Relaxed crystal structures

BiSb3O6 (Pnma), relaxed in r2SCAN:
{"group": "Pnma", "cell": {"a": 8.061, "b": 7.912, "c": 11.252}, "sites": [["Bi", "4c", 0.2388, 0.25, 0.0104], ["Sb", "4c", 0.7773, 0.25, 0.0021], ["Sb", "8d", -0.0097, 0.4806, 0.2371], ["O", "4c", -0.0128, 0.25, 0.3081], ["O", "4c", 1.0002, 0.25, 0.9318], ["O", "8d", 0.1824, 0.4435, 0.1321], ["O", "8d", 0.8153, 0.4375, 0.117]]}

BiSb3O6 (P-1), relaxed in r2SCAN:
{"group": "P-1", "cell": {"a": 5.05, "b": 12.534, "c": 5.478, "alpha": 90.67, "beta": 90.31, "gamma": 90.35}, "sites": [["Bi", "2i", 0.0333, 0.1299, 0.1863], ["Sb", "2i", 0.461, 0.3769, 0.1724], ["Sb", "2i", 0.0596, 0.3686, 0.6778], ["Sb", "2i", 0.4565, 0.1231, 0.6785], ["O", "2i", 0.2361, 0.2603, 0.0098], ["O", "2i", 0.2432, 0.2423, 0.5195], ["O", "2i", 0.1523, 0.0572, 0.843], ["O", "2i", 0.3581, 0.4443, 0.852], ["O", "2i", 0.1686, 0.4394, 0.3626], ["O", "2i", 0.3709, 0.0578, 0.3492]]}

BiAsO3 (I41md), relaxed in r2SCAN:
{"group": "I4_1md", "cell": {"a": 7.869, "c": 11.095}, "sites": [["Bi", "8b", 0, 0.7404, 0.381], ["As", "8b", 0, 0.2089, 0.9036], ["O", "4a", 0, 0, 0.2212], ["O", "4a", 0, 0, 0.8388], ["O", "16c", 0.1767, 0.1898, 0.0035]]}

BiSb2AsO6 (P-1), relaxed in r2SCAN:
{"group": "P-1", "cell": {"a": 5.151, "b": 12.76, "c": 5.527, "alpha": 94.58, "beta": 87.74, "gamma": 95.4}, "sites": [["Bi", "2i", 0.0671, 0.1217, 0.2125], ["Sb", "2i", 0.534, 0.3703, 0.1695], ["As", "2i", 0.1203, 0.3537, 0.6768], ["Sb", "2i", 0.4753, 0.1186, 0.6963], ["O", "2i", 0.4236, 0.2205, 0.1075], ["O", "2i", 0.187, 0.22, 0.626], ["O", "2i", 0.2158, 0.0371, 0.8913], ["O", "2i", 0.3901, 0.4082, 0.8598], ["O", "2i", 0.2295, 0.4002, 0.3918], ["O", "2i", 0.3115, 0.0372, 0.4013]]}

BiSb2AsO6 (P-1), relaxed in r2SCAN:
{"group": "P-1", "cell": {"a": 4.942, "b": 12.856, "c": 5.45, "alpha": 87.52, "beta": 90.67, "gamma": 95.44}, "sites": [["Bi", "2i", -0.024, 0.1235, 0.1872], ["Sb", "2i", 0.429, 0.3783, 0.1832], ["Sb", "2i", 0.0154, 0.3733, 0.6931], ["As", "2i", 0.3772, 0.1472, 0.6618], ["O", "2i", 0.1569, 0.2705, 0.0308], ["O", "2i", 0.1794, 0.248, 0.541], ["O", "2i", 0.1275, 0.0703, 0.8455], ["O", "2i", 0.3362, 0.4487, 0.858], ["O", "2i", 0.1532, 0.4424, 0.3692], ["O", "2i", 0.3262, 0.0796, 0.3854]]}

Bi2Sb3As3O12 (P-1), relaxed in r2SCAN:
{"group": "P-1", "cell": {"a": 4.934, "b": 12.879, "c": 10.847, "alpha": 88.73, "beta": 89.95, "gamma": 95.19}, "sites": [["Bi", "2i", 0.9643, 0.124, 0.0955], ["Bi", "2i", 0.9622, 0.1171, 0.6032], ["Sb", "2i", 0.4128, 0.3785, 0.0917], ["As", "2i", 0.3536, 0.3688, 0.5773], ["Sb", "2i", -0.0249, 0.3826, 0.344], ["Sb", "2i", 0.0066, 0.3715, 0.847], ["As", "2i", 0.3534, 0.1561, 0.3341], ["As", "2i", 0.3746, 0.1473, 0.8321], ["O", "2i", 0.1405, 0.2712, 0.0181], ["O", "2i", 0.1103, 0.2686, 0.524], ["O", "2i", 0.1432, 0.2512, 0.2738], ["O", "2i", 0.1668, 0.2436, 0.7738], ["O", "2i", 0.1131, 0.0734, 0.4247], ["O", "2i", 0.1301, 0.0694, 0.9249], ["O", "2i", 0.2932, 0.4429, 0.4393], ["O", "2i", 0.3295, 0.4471, 0.9288], ["O", "2i", 0.1377, 0.4464, 0.1856], ["O", "2i", 0.1388, 0.4352, 0.6789], ["O", "2i", 0.3157, 0.0851, 0.1953], ["O", "2i", 0.326, 0.0772, 0.6936]]}

Bi2Sb3As3O12 (P-1), relaxed in r2SCAN:
{"group": "P-1", "cell": {"a": 9.137, "b": 13.434, "c": 6.834, "alpha": 89.6, "beta": 126.21, "gamma": 88.47}, "sites": [["Bi", "2i", 0.0998, 0.361, 0.6762], ["Bi", "2i", 0.5997, 0.3637, 0.6822], ["Sb", "2i", 0.0852, 0.1587, 0.1603], ["Sb", "2i", 0.5948, 0.166, 0.1762], ["Sb", "2i", 0.1578, 0.0957, 0.739], ["As", "2i", 0.6442, 0.1076, 0.7494], ["As", "2i", 0.1366, 0.4133, 0.2386], ["As", "2i", 0.6399, 0.4178, 0.246], ["O", "2i", 0.9933, 0.1086, 0.8353], ["O", "2i", 0.4958, 0.1175, 0.8403], ["O", "2i", 0.0684, 0.2175, 0.5388], ["O", "2i", 0.573, 0.2154, 0.5608], ["O", "2i", 0.3364, 0.1583, 0.0511], ["O", "2i", 0.8232, 0.1571, 0.0358], ["O", "2i", 0.9827, 0.4232, 0.3164], ["O", "2i", 0.4845, 0.4245, 0.3215], ["O", "2i", 0.0626, 0.3025, 0.0629], ["O", "2i", 0.5644, 0.3083, 0.0656], ["O", "2i", 0.314, 0.3668, 0.5351], ["O", "2i", 0.8145, 0.3671, 0.5377]]}

Bi2Sb3As3O12 (Pc), relaxed in r2SCAN:
{"group": "Pc", "cell": {"a": 9.153, "b": 13.352, "c": 6.838, "beta": 126.32}, "sites": [["Bi", "2a", 0.0907, 0.8991, 0.1676], ["Bi", "2a", 0.5899, 0.903, 0.1698], ["As", "2a", 0.1337, 0.8427, 0.7361], ["As", "2a", 0.6322, 0.8402, 0.7371], ["O", "2a", 0.9772, 0.8438, 0.8085], ["O", "2a", 0.478, 0.8432, 0.8133], ["O", "2a", 0.0591, 0.9505, 0.545], ["O", "2a", 0.5568, 0.948, 0.5437], ["O", "2a", 0.3066, 0.8958, 0.0253], ["O", "2a", 0.8063, 0.8946, 0.024], ["Sb", "2a", 0.9095, 0.6062, 0.8405], ["Sb", "2a", 0.4014, 0.6011, 0.8164], ["Sb", "2a", 0.8467, 0.6605, 0.2715], ["As", "2a", 0.3542, 0.6534, 0.247], ["O", "2a", 0.0048, 0.6646, 0.1638], ["O", "2a", 0.5006, 0.6506, 0.1541], ["O", "2a", 0.9327, 0.5336, 0.4484], ["O", "2a", 0.421, 0.5411, 0.4193], ["O", "2a", 0.6607, 0.6075, 0.9444], ["O", "2a", 0.1696, 0.6102, 0.9553]]}
